Relaxed surfaces of Tb6IrI10 (P-1)

Miller indices refer to the conventional cell with roughly a = 7.7 Å, b = 9.6 Å, c = 9.8 Å, alpha = 107.5°, beta = 97.1°, gamma = 104.8°. A slab's termination, or an adsorbate's site, needn't be the most stable one. Unless it was free, the lattice is the bulk crystal's, which may come from another functional.

A (001) slab (20 I, 2 Ir and 12 Tb atoms, net moment 2 μB), relaxed in r2SCAN+rVV10:
34
Lattice="7.6393 0 0 -2.5216 9.2842 0 0 0 32.5557" pbc="T T F"
I 2.748 6.77 7.743
I -0.99 4.765 8.634
I 2.695 2.622 9.315
Tb 4.97 7.136 9.772
I 6.49 0.778 10.217
Tb 1.774 5.368 10.273
Tb 5.012 3.571 11.044
I 0.123 8.04 11.004
Ir 3.957 5.98 11.857
I 0.148 3.948 12.65
Tb 2.902 8.4 12.646
Tb -1.48 6.616 13.382
I 3.994 1.917 13.465
Tb 2.901 4.817 13.961
I 0.134 0.073 14.318
I 1.267 7.266 15.033
I 5.21 5.248 15.987
I 1.5 3.381 16.568
I 5.444 1.364 17.523
I -1.063 8.556 18.238
Tb 3.809 3.812 18.595
I 2.717 6.712 19.091
Tb 0.552 2.013 19.174
Tb 3.808 0.229 19.91
I -1.076 4.682 19.906
Ir 2.754 2.649 20.699
Tb 1.698 5.059 21.512
I 6.588 0.59 21.552
Tb 4.937 3.261 22.283
I 0.22 7.852 22.339
Tb 1.741 1.493 22.784
I 4.016 6.008 23.241
I 0.061 3.864 23.922
I 3.963 1.859 24.813

A (010) slab (20 I, 2 Ir and 12 Tb atoms, net moment 2 μB), relaxed in r2SCAN+rVV10:
34
Lattice="7.6393 0 0 1.1749 9.4852 0 0 0 32.1356" pbc="T T F"
I 3.913 4.46 7.685
I 5.196 0.327 8.503
Tb 6.148 3.104 9.23
I 7.818 5.741 9.38
I 1.308 1.752 10.069
Tb 2.93 4.448 10.587
I 3.853 7.379 10.948
Tb 4.1 0.845 11.343
Ir 5.125 3.251 11.728
Tb 6.166 5.647 12.076
I 7.564 8.596 12.521
Tb 7.322 2.048 12.867
I 1.301 4.745 13.335
I 2.436 0.715 14.016
Tb 4.065 3.356 14.27
I 5.08 6.21 14.959
I 6.407 2.109 15.754
I 1.306 7.62 16.382
I 2.634 3.518 17.177
Tb 3.649 6.373 17.865
I 5.278 9.013 18.12
I 6.413 4.983 18.8
Tb 8.032 7.681 19.269
I 0.15 1.133 19.615
Tb 1.548 4.082 20.059
Ir 2.589 6.478 20.407
Tb 3.614 8.884 20.792
I 3.861 2.349 21.188
Tb 4.784 5.281 21.549
I 6.405 7.976 22.067
I 7.536 3.987 22.756
Tb 1.566 6.625 22.906
I 2.518 9.401 23.633
I 3.801 5.268 24.451

A (011) slab (20 I, 2 Ir and 12 Tb atoms, net moment 2 μB), relaxed in r2SCAN+rVV10:
34
Lattice="7.6393 0 0 -1.3467 15.417 0 0 0 28.667" pbc="T T F"
I 1.374 13.879 7.676
I 6.628 0.549 8.352
I 2.722 2.756 8.79
Tb 3.618 13.653 9.706
Tb 1.756 0.147 10.05
Tb 4.95 1.884 10.651
I 2.676 10.952 10.667
I 6.416 13.032 11.152
Ir 2.589 15.164 11.703
I 0.099 1.913 12.173
I 3.966 3.999 12.71
Tb 1.557 12.965 12.726
I 0.183 6.063 12.951
Tb 4.785 14.817 13.326
Tb 2.866 1.253 13.746
I 4.137 8.157 13.651
I 0.159 10.304 13.99
I 3.858 12.209 14.677
Tb 2.498 5.844 14.921
I -0.12 14.357 15.016
Tb 6.872 7.697 15.341
I 5.181 1.034 15.716
Tb 2.461 9.549 15.941
I 1.398 3.098 15.957
I 5.265 5.184 16.494
Ir 1.429 7.35 16.964
I 5.24 9.482 17.515
Tb 0.414 5.213 18.016
I 1.342 11.562 18
Tb 3.608 6.95 18.617
Tb 0.399 8.86 18.961
I 2.642 4.341 19.877
I 6.376 6.548 20.315
I 2.643 8.635 20.991

A (01-1) slab (20 I, 2 Ir and 12 Tb atoms, net moment 2 μB), relaxed in r2SCAN+rVV10:
34
Lattice="7.6393 0 0 3.6964 10.7074 0 0 0 31.6891" pbc="T T F"
I 8.821 6.424 7.751
I 2.365 2.474 9.133
I 5.002 5.974 9.808
Tb 7.819 4.445 9.875
Tb 9.835 7.461 10.427
I 7.569 9.469 10.585
I 6.13 2.189 11.242
Tb 3.356 3.863 11.66
Ir 8.815 5.529 12.019
Tb 6.613 7.152 12.323
I 3.859 8.893 12.636
I 2.467 1.593 13.468
Tb 7.757 3.521 13.585
I 4.985 5.078 14.14
Tb 9.866 6.642 14.153
I 7.54 8.551 14.922
I 6.328 1.248 15.389
I 8.779 4.635 16.3
I 3.624 8.038 16.767
I 2.483 0.804 17.549
Tb 8.937 9.947 17.537
Tb 7.35 2.361 18.105
I 5.001 4.289 18.222
I 7.305 7.697 19.053
Tb 4.551 9.438 19.366
Ir 6.292 0.353 19.67
Tb 4.111 2.019 20.029
I 1.337 3.693 20.447
I 3.595 7.12 21.104
Tb 8.968 9.128 21.262
Tb 7.287 1.437 21.814
I 6.162 10.616 21.881
I 5.103 3.408 22.556
I 9.982 10.166 23.938

A (1-30) slab (40 I, 4 Ir and 24 Tb atoms, net moment 4 μB), relaxed in r2SCAN+rVV10:
68
Lattice="9.5577 0 0 -3.8323 21.6662 0 0 0 30.7682" pbc="T T F"
I 2.733 1.102 7.655
I 2.898 20.812 7.664
I -2.788 18.597 7.752
Tb -3.747 21.424 8.122
I 5.672 2.02 10.743
I 1.764 3.975 10.722
I 5.846 11.908 10.717
Tb 3.239 20.873 10.749
Tb 2.495 0.946 10.76
I 1.941 13.872 10.757
I -1.9 15.952 10.822
I 3.817 17.717 10.803
Tb -2.843 19.075 10.786
I 0.145 19.824 10.818
Ir -3.803 21.661 10.833
Tb 8.713 2.547 11.071
Tb 4.82 14.718 11.28
Tb 0.028 0.018 13.596
I 4.839 4.952 13.728
Tb 5.713 12.133 13.743
I 0.925 6.923 13.774
I 6.648 9.008 13.823
I 2.84 10.754 13.812
I -0.794 12.734 13.842
Tb 2.202 13.908 13.808
I 2.953 0.969 13.916
Ir 4.816 14.732 13.879
Tb -2.122 15.546 13.949
I 0.871 16.709 13.882
I 2.912 20.442 13.856
I 8.526 2.857 14.032
Tb 3.912 17.33 14.014
I -2.769 18.681 13.953
Tb 3.813 7.755 14.291
Tb 4.821 14.748 16.478
I 0.108 19.645 16.736
I 1.845 3.822 16.815
Tb 4.721 5.172 16.754
Tb 1.198 6.956 16.819
I 5.721 2.061 16.912
I 7.763 5.793 16.886
Ir 3.817 7.771 16.889
I -0.13 9.768 16.926
I 1.986 13.494 16.945
I 5.681 21.534 16.852
Tb 6.431 8.594 16.961
Tb 2.92 10.369 17.025
I 5.794 11.748 16.956
I -1.849 15.579 16.994
I 3.794 17.55 17.041
Tb 2.881 0.818 17.172
Tb 3.813 7.785 19.489
Tb -0.079 19.956 19.697
Ir 2.879 0.841 19.936
I 0.976 6.551 19.946
Tb 5.395 1.629 20.019
I 8.489 2.678 19.951
Tb 1.919 3.428 19.982
I 4.817 4.786 19.965
I 6.692 8.631 20.011
I -2.688 18.527 20.046
I 2.962 20.483 20.025
Tb -3.419 21.556 20.008
I 2.787 10.594 20.051
Tb 2.823 1.078 22.646
I 1.864 3.905 23.016
I 5.735 1.691 23.105
I -3.657 21.4 23.114

A (001) slab (30 I, 3 Ir and 18 Tb atoms, net moment 3 μB), relaxed in r2SCAN+rVV10 with the first 19 atoms held:
51
Lattice="7.6393 0 0 -2.5216 9.2842 0 0 0 41.4435" pbc="T T F"
I 5.212 5.255 15.978
I 1.499 3.374 16.578
I 5.452 1.37 17.538
I -1.05 8.565 18.249
Tb 3.811 3.818 18.599
I 2.73 6.73 19.07
Tb 0.565 2.016 19.206
Tb 3.813 0.236 19.94
I -1.054 4.711 19.88
Ir 2.768 2.658 20.722
Tb 1.723 5.08 21.504
I 6.59 0.605 21.563
Tb 4.971 3.3 22.238
I 0.284 7.87 22.373
Tb 1.724 1.498 22.844
I 4.064 6.035 23.195
I 0.084 3.947 23.905
I 4.037 1.942 24.866
I 0.324 0.061 25.466
I 2.748 6.77 7.743
I -0.99 4.765 8.634
I 2.695 2.622 9.315
Tb 4.97 7.136 9.772
I 6.49 0.778 10.217
Tb 1.774 5.368 10.273
Tb 5.012 3.571 11.044
I 0.123 8.04 11.004
Ir 3.957 5.98 11.857
I 0.148 3.948 12.65
Tb 2.902 8.4 12.646
Tb -1.48 6.616 13.382
I 3.994 1.917 13.465
Tb 2.901 4.817 13.961
I 0.134 0.073 14.318
I 1.267 7.266 15.033
I 1.747 7.335 26.41
I 5.402 5.243 27.125
Tb 2.635 0.499 27.483
I 1.542 3.399 27.979
Tb 4.494 7.984 28.061
I 5.388 1.369 28.794
Tb 0.112 6.2 28.797
Ir -0.943 8.62 29.587
Tb 0.523 1.746 30.4
I 2.892 6.561 30.44
I -0.954 4.539 31.227
Tb 1.241 9.233 31.171
Tb -1.956 7.465 31.672
I 2.841 2.695 32.129
I 6.526 0.551 32.81
I 0.267 7.831 33.701
